Relaxed point defects in CuGaTeSe (I212121)

Each is one defect in a periodic cell, named by the atoms that it adds and removes. Nearby atoms may have rearranged, and its site needn't be the most stable one. Unless it was free, the lattice is the bulk crystal's, which may come from another functional.

Pt in place of one Ga atom (Cu12Ga11PtSe12Te12, charge +1), loosely relaxed in r2SCAN+rVV10:
48
Lattice="-2.8944 -8.724 -5.7419 2.8944 -8.724 5.7419 -11.5778 0 0" pbc="T T T"
Cu -8.687 -7.302 -4.481
Ga -11.601 -10.164 -4.363
Ga -5.758 -10.154 -4.369
Cu -2.872 -7.241 -4.44
Te -7.318 -11.616 -2.888
Te -10.033 -8.744 -2.867
Te -7.376 -5.823 -2.896
Te -1.588 -11.636 -2.823
Te -4.236 -8.68 -2.84
Te -1.531 -5.81 -2.819
Ga -5.788 -13.139 -1.428
Ga -11.588 -13.089 -1.322
Cu -8.67 -10.192 -1.287
Ga -11.576 -7.316 -1.328
Ga -5.808 -7.2 -1.348
Cu -8.695 -4.374 -1.263
Cu -2.923 -4.34 -1.253
Cu -2.857 -10.091 -1.22
Se -10.122 -17.429 0.003
Se -7.231 -14.571 -0.02
Se -1.473 -14.553 0.007
Se -10.063 -11.698 0.006
Se -4.348 -11.645 -0.041
Se -7.226 -8.715 -0.009
Se -10.133 -5.83 0.02
Se -4.457 -5.695 0.018
Se -7.293 -2.851 -0.025
Se -1.428 -2.92 0.03
Se -4.319 -0.006 -0.005
Se -1.284 -8.871 0.085
Pt -2.928 -7.325 1.055
Cu 0.15 -10.267 1.334
Cu -5.751 -10.146 1.291
Cu -0.018 -4.42 1.347
Cu -5.874 -4.269 1.274
Ga -8.627 -13.129 1.386
Ga -2.926 -13.078 1.362
Ga -8.668 -7.284 1.363
Te -4.393 -8.635 2.797
Te -1.441 -5.975 2.764
Te -7.099 -11.613 2.876
Te -1.371 -11.633 2.874
Te 1.389 -8.731 2.911
Te -7.152 -5.786 2.857
Ga -8.658 -10.187 4.401
Ga -2.918 -10.121 4.354
Cu -5.811 -7.284 4.421
Cu -0.026 -7.225 4.424

Pt in place of one Ga atom (Cu12Ga11PtSe12Te12, charge +3), loosely relaxed in r2SCAN+rVV10:
48
Lattice="-2.8944 -8.724 -5.7419 2.8944 -8.724 5.7419 -11.5778 0 0" pbc="T T T"
Se -7.211 -8.721 -5.733
Cu -8.683 -7.271 -4.497
Cu -2.878 -7.24 -4.484
Ga -11.593 -10.185 -4.382
Ga -5.767 -10.152 -4.341
Te -7.316 -11.65 -2.875
Te -1.594 -11.65 -2.856
Te -10.015 -8.741 -2.913
Te -4.21 -8.685 -2.86
Te -7.355 -5.82 -2.891
Te -1.542 -5.8 -2.862
Ga -11.592 -13.083 -1.353
Ga -5.783 -13.115 -1.356
Ga -11.548 -7.277 -1.382
Ga -5.789 -7.22 -1.365
Cu -8.675 -10.176 -1.318
Cu -2.874 -10.141 -1.258
Cu -8.696 -4.368 -1.29
Cu -2.938 -4.387 -1.26
Se -7.254 -14.57 -0.021
Se -1.469 -14.527 -0.001
Se -10.098 -11.644 -0.038
Se -4.341 -11.618 -0.005
Se -1.324 -8.834 -0.014
Se -7.225 -8.721 -0.029
Se -10.136 -5.813 -0.008
Se -4.367 -5.766 0.045
Se -7.263 -2.908 -0.018
Se -1.466 -2.932 0.024
Pt -2.87 -7.353 1.186
Cu 0.086 -10.232 1.308
Cu -5.775 -10.132 1.292
Ga -8.672 -7.271 1.331
Cu -0.028 -4.418 1.314
Cu -5.818 -4.324 1.273
Ga -8.654 -13.073 1.354
Ga -2.914 -13.07 1.371
Te -4.405 -8.668 2.822
Te -1.41 -5.926 2.789
Te -7.143 -5.812 2.848
Te -7.113 -11.604 2.878
Te -1.344 -11.63 2.881
Te 1.357 -8.709 2.866
Ga -8.705 -10.189 4.397
Ga -2.901 -10.14 4.414
Cu -5.823 -7.3 4.428
Cu -0.002 -7.249 4.447
Se -7.236 -8.725 5.739

Pt in place of one Ga atom (Cu12Ga11PtSe12Te12, charge -1, atomic moments summing to 1.6 μB), relaxed in r2SCAN+rVV10:
48
Lattice="-2.8944 -8.724 -5.7419 2.8944 -8.724 5.7419 -11.5778 0 0" pbc="T T T"
Se -13.035 -8.71 -5.727
Cu -8.654 -7.287 -4.507
Ga -11.598 -10.165 -4.365
Ga -5.782 -10.164 -4.361
Cu -2.891 -7.247 -4.424
Te -7.311 -11.642 -2.866
Te -1.564 -11.648 -2.859
Te -10.006 -8.729 -2.898
Te -7.355 -5.813 -2.907
Te -4.258 -8.692 -2.826
Te -1.53 -5.826 -2.806
Ga -5.727 -13.139 -1.414
Ga -11.587 -13.093 -1.335
Cu -8.659 -10.173 -1.29
Ga -11.584 -7.361 -1.322
Ga -5.789 -7.178 -1.325
Cu -8.708 -4.381 -1.281
Cu -2.94 -4.352 -1.255
Cu -2.863 -10.134 -1.249
Se -7.222 -14.561 -0.024
Se -1.464 -14.534 0.023
Se -10.055 -11.704 -0.004
Se -4.353 -11.62 -0.011
Se -1.295 -8.878 0.041
Se -7.224 -8.705 0.002
Se -10.143 -5.847 0.007
Se -4.474 -5.683 0.03
Se -7.297 -2.868 -0.015
Se -1.441 -2.918 0.028
Pt -2.898 -7.291 1.021
Cu 0.149 -10.261 1.312
Cu -5.753 -10.131 1.329
Cu -0.025 -4.418 1.343
Cu -5.897 -4.276 1.308
Ga -8.639 -13.151 1.387
Ga -2.91 -13.05 1.365
Ga -8.677 -7.277 1.364
Te -4.362 -8.615 2.792
Te -1.444 -5.941 2.786
Te -7.133 -11.617 2.872
Te -1.359 -11.611 2.873
Te 1.368 -8.719 2.903
Te -7.153 -5.815 2.888
Ga -2.958 -10.127 4.333
Ga -8.68 -10.184 4.408
Cu -5.779 -7.307 4.43
Cu -0.024 -7.212 4.434
Se -1.423 -8.751 5.715

Pt in place of one Ga atom (Cu12Ga11PtSe12Te12, charge -3), loosely relaxed in r2SCAN+rVV10:
48
Lattice="-2.8944 -8.724 -5.7419 2.8944 -8.724 5.7419 -11.5778 0 0" pbc="T T T"
Se -13.065 -8.73 -5.714
Cu -8.655 -7.3 -4.539
Ga -11.594 -10.181 -4.36
Ga -5.818 -10.173 -4.361
Cu -2.899 -7.258 -4.389
Te -7.317 -11.672 -2.856
Te -1.55 -11.689 -2.906
Te -10.029 -8.704 -2.916
Te -7.374 -5.815 -2.937
Te -4.291 -8.716 -2.824
Te -1.548 -5.814 -2.794
Ga -11.592 -13.105 -1.351
Ga -5.686 -13.145 -1.383
Cu -2.934 -10.257 -1.324
Cu -8.679 -10.158 -1.325
Ga -11.682 -7.397 -1.287
Ga -5.801 -7.155 -1.321
Cu -8.756 -4.406 -1.302
Cu -2.975 -4.332 -1.268
Se -1.366 -8.973 -0.07
Se -7.247 -14.575 -0.037
Se -1.451 -14.524 0.049
Se -10.065 -11.704 -0.026
Se -4.389 -11.594 0.047
Se -7.253 -8.708 -0.005
Se -10.176 -5.89 -0.014
Se -4.449 -5.72 0.006
Se -7.34 -2.962 0.025
Se -1.468 -2.919 0.022
Pt -2.68 -7.155 0.937
Cu 0.103 -10.267 1.271
Cu -0.031 -4.419 1.298
Cu -5.889 -4.348 1.325
Ga -8.657 -13.171 1.375
Ga -2.912 -13.033 1.368
Cu -5.765 -10.059 1.389
Ga -8.708 -7.291 1.36
Te -4.282 -8.578 2.76
Te -7.157 -11.608 2.863
Te -1.391 -11.581 2.879
Te 1.328 -8.74 2.888
Te -7.165 -5.872 2.914
Te -1.368 -5.883 2.851
Ga -3.078 -10.146 4.342
Ga -8.708 -10.19 4.409
Cu -5.756 -7.387 4.416
Cu -0.003 -7.226 4.474
Se -1.446 -8.785 5.695

Pt in place of one Ga atom (Cu12Ga11PtSe12Te12, charge -2, atomic moments summing to 0.8 μB), loosely relaxed in r2SCAN+rVV10:
48
Lattice="-2.8944 -8.724 -5.7419 2.8944 -8.724 5.7419 -11.5778 0 0" pbc="T T T"
Se -13.051 -8.718 -5.738
Cu -8.661 -7.286 -4.525
Ga -11.598 -10.181 -4.391
Ga -5.792 -10.191 -4.36
Cu -2.886 -7.254 -4.415
Te -7.312 -11.677 -2.873
Te -1.548 -11.7 -2.926
Te -10.003 -8.749 -2.929
Te -7.365 -5.806 -2.936
Te -4.263 -8.718 -2.847
Te -1.52 -5.82 -2.817
Ga -11.572 -13.088 -1.357
Ga -5.707 -13.102 -1.357
Ga -11.602 -7.412 -1.354
Ga -5.783 -7.166 -1.367
Cu -8.644 -10.177 -1.31
Cu -2.859 -10.219 -1.336
Cu -8.735 -4.393 -1.299
Cu -2.956 -4.361 -1.271
Se -7.243 -14.546 -0.017
Se -1.424 -14.502 0.049
Se -10.067 -11.677 -0.019
Se -4.344 -11.567 0.023
Se -1.396 -8.853 -0.043
Se -7.223 -8.695 -0.018
Se -10.161 -5.887 -0.025
Se -4.451 -5.74 -0.005
Se -7.301 -2.891 -0.038
Se -1.449 -2.934 0.015
Se -4.315 -0.045 -0.016
Cu 0.07 -10.217 1.24
Pt -2.811 -7.176 1.19
Cu -0.05 -4.466 1.303
Cu -5.88 -4.313 1.254
Ga -8.652 -13.13 1.375
Ga -2.908 -13.031 1.363
Cu -5.745 -10.082 1.354
Ga -8.687 -7.285 1.353
Te -4.346 -8.585 2.821
Te -7.139 -11.598 2.861
Te -1.357 -11.596 2.861
Te 1.339 -8.728 2.875
Te -1.362 -5.891 2.941
Te -7.152 -5.823 2.874
Ga -2.964 -10.128 4.326
Ga -8.707 -10.185 4.393
Cu -5.784 -7.307 4.438
Cu 0.041 -7.245 4.513

Pt in place of one Ga atom (Cu12Ga11PtSe12Te12, atomic moments summing to 0.8 μB), loosely relaxed in r2SCAN+rVV10:
48
Lattice="-2.8944 -8.724 -5.7419 2.8944 -8.724 5.7419 -11.5778 0 0" pbc="T T T"
Cu -8.688 -7.301 -4.484
Ga -11.604 -10.15 -4.374
Ga -5.776 -10.152 -4.371
Cu -2.882 -7.247 -4.446
Te -1.564 -11.652 -2.867
Te -7.317 -11.622 -2.885
Te -10.03 -8.745 -2.87
Te -7.369 -5.823 -2.906
Te -4.24 -8.691 -2.844
Te -1.524 -5.828 -2.82
Ga -5.748 -13.123 -1.427
Ga -11.579 -13.086 -1.342
Cu -8.668 -10.188 -1.287
Cu -2.861 -10.148 -1.261
Ga -11.594 -7.359 -1.31
Ga -5.8 -7.198 -1.349
Cu -8.704 -4.381 -1.276
Cu -2.915 -4.375 -1.235
Se -10.118 -17.417 -0.018
Se -7.217 -14.564 -0.032
Se -1.455 -14.536 0.004
Se -10.062 -11.699 0.001
Se -4.346 -11.637 -0.026
Se -7.225 -8.715 -0.009
Se -10.139 -5.85 0.005
Se -4.494 -5.678 0.025
Se -1.43 -2.914 0.028
Se -7.304 -2.836 -0.044
Se -1.331 -8.896 0.065
Pt -2.944 -7.289 1.022
Cu 0.13 -10.274 1.327
Cu -5.757 -10.166 1.302
Cu -0.015 -4.422 1.329
Cu -5.907 -4.242 1.279
Ga -8.63 -13.143 1.373
Ga -2.916 -13.077 1.357
Ga -8.672 -7.285 1.358
Te -4.382 -8.645 2.757
Te -1.431 -5.932 2.794
Te -1.355 -11.653 2.884
Te -7.118 -11.622 2.871
Te 1.372 -8.726 2.899
Te -7.147 -5.797 2.857
Ga -2.92 -10.123 4.324
Ga -8.669 -10.18 4.391
Cu -5.767 -7.292 4.4
Cu -0.02 -7.223 4.433
Se -1.432 -8.731 5.725

Pt in place of one Ga atom (Cu12Ga11PtSe12Te12, charge +2, atomic moments summing to 0.8 μB), loosely relaxed in r2SCAN+rVV10:
48
Lattice="-2.8944 -8.724 -5.7419 2.8944 -8.724 5.7419 -11.5778 0 0" pbc="T T T"
Se -13.02 -8.715 -5.733
Se -7.213 -8.723 -5.739
Cu -8.688 -7.29 -4.486
Cu -2.877 -7.245 -4.451
Ga -11.593 -10.176 -4.372
Ga -5.766 -10.149 -4.352
Te -7.32 -11.635 -2.88
Te -10.023 -8.745 -2.884
Te -7.372 -5.818 -2.896
Te -1.59 -11.643 -2.84
Te -4.227 -8.685 -2.843
Te -1.537 -5.806 -2.836
Ga -5.787 -13.123 -1.382
Ga -11.56 -7.297 -1.352
Ga -5.805 -7.205 -1.361
Ga -11.587 -13.086 -1.335
Cu -8.673 -10.187 -1.296
Cu -8.696 -4.369 -1.272
Cu -2.933 -4.358 -1.262
Cu -2.864 -10.116 -1.24
Se -7.246 -14.567 -0.015
Se -1.463 -14.542 0.005
Se -10.085 -11.667 -0.009
Se -4.343 -11.629 -0.019
Se -1.31 -8.845 0.031
Se -7.224 -8.715 -0.019
Se -10.135 -5.821 0.01
Se -4.4 -5.742 0.023
Se -7.271 -2.885 -0.017
Se -1.451 -2.924 0.028
Pt -2.897 -7.342 1.152
Cu 0.105 -10.247 1.323
Cu -5.764 -10.141 1.293
Ga -8.668 -7.276 1.35
Cu -0.026 -4.418 1.332
Cu -5.833 -4.305 1.269
Ga -8.64 -13.094 1.379
Ga -2.919 -13.079 1.363
Te -4.406 -8.656 2.821
Te -1.422 -5.948 2.793
Te -7.106 -11.604 2.884
Te -1.367 -11.627 2.875
Te 1.372 -8.72 2.886
Te -7.141 -5.799 2.852
Ga -8.682 -10.182 4.404
Ga -2.912 -10.129 4.39
Cu -5.818 -7.29 4.431
Cu -0.011 -7.24 4.439
